Relaxed structures: Fm-3m Pt(111) on Pnma GaO2H(100)

10 cells of Pt(111) on 5 of GaO2H(100), with [21-3] along [02-1]; the film is strained by +1.3% and −2.1% in the plane and +0.7% along its normal. The learned potential PET-MAD placed the film on the substrate, for up to three pairs of terminations. DFT then relaxed up to 6 Å on each side of the interface, with the rest of the substrate held and the rest of the film rigid, and the same atoms of each slab alone.

The strained slab of Fm-3m Pt(111) alone (Pt60), relaxed in r2SCAN+rVV10:
60
Lattice="-5.936 4.4792 0 -2.968 -8.9584 0 0 0 25.6" pbc="T T F"
Pt -3.412 -8.148 7.15
Pt -4.006 -5.461 7.151
Pt -6.677 -4.565 7.151
Pt -1.928 -3.669 7.151
Pt -4.599 -2.773 7.151
Pt -7.27 -1.878 7.151
Pt -2.522 -0.982 7.15
Pt -5.193 -0.086 7.151
Pt -3.115 1.706 7.15
Pt -5.787 2.602 7.15
Pt -4.498 -6.99 9.433
Pt -2.421 -5.198 9.433
Pt -5.092 -4.303 9.433
Pt -7.763 -3.407 9.433
Pt -3.014 -2.511 9.433
Pt -5.686 -1.615 9.433
Pt -0.936 -0.719 9.433
Pt -3.608 0.176 9.433
Pt -6.279 1.073 9.433
Pt -4.201 2.864 9.433
Pt -2.924 -6.737 11.682
Pt -5.595 -5.841 11.682
Pt -8.267 -4.945 11.681
Pt -3.518 -4.049 11.682
Pt -6.189 -3.153 11.682
Pt -1.44 -2.257 11.681
Pt -4.112 -1.361 11.682
Pt -6.783 -0.465 11.682
Pt -2.034 0.43 11.682
Pt -4.705 1.326 11.682
Pt -3.425 -8.267 13.93
Pt -4.019 -5.579 13.93
Pt -6.69 -4.683 13.93
Pt -1.941 -3.787 13.93
Pt -4.612 -2.891 13.93
Pt -7.283 -1.996 13.93
Pt -2.535 -1.1 13.93
Pt -5.206 -0.204 13.93
Pt -3.128 1.588 13.93
Pt -5.799 2.484 13.93
Pt -4.515 -7.082 16.194
Pt -2.438 -5.291 16.194
Pt -5.109 -4.395 16.194
Pt -7.78 -3.499 16.194
Pt -3.031 -2.603 16.194
Pt -5.702 -1.707 16.194
Pt -0.954 -0.811 16.194
Pt -3.625 0.084 16.194
Pt -6.296 0.98 16.194
Pt -4.219 2.772 16.194
Pt -2.936 -6.789 18.497
Pt -5.607 -5.893 18.497
Pt -3.529 -4.101 18.497
Pt -6.201 -3.205 18.497
Pt -1.452 -2.309 18.497
Pt -4.123 -1.413 18.497
Pt -6.794 -0.518 18.497
Pt -2.045 0.378 18.497
Pt -4.716 1.274 18.497
Pt -5.31 3.962 18.497
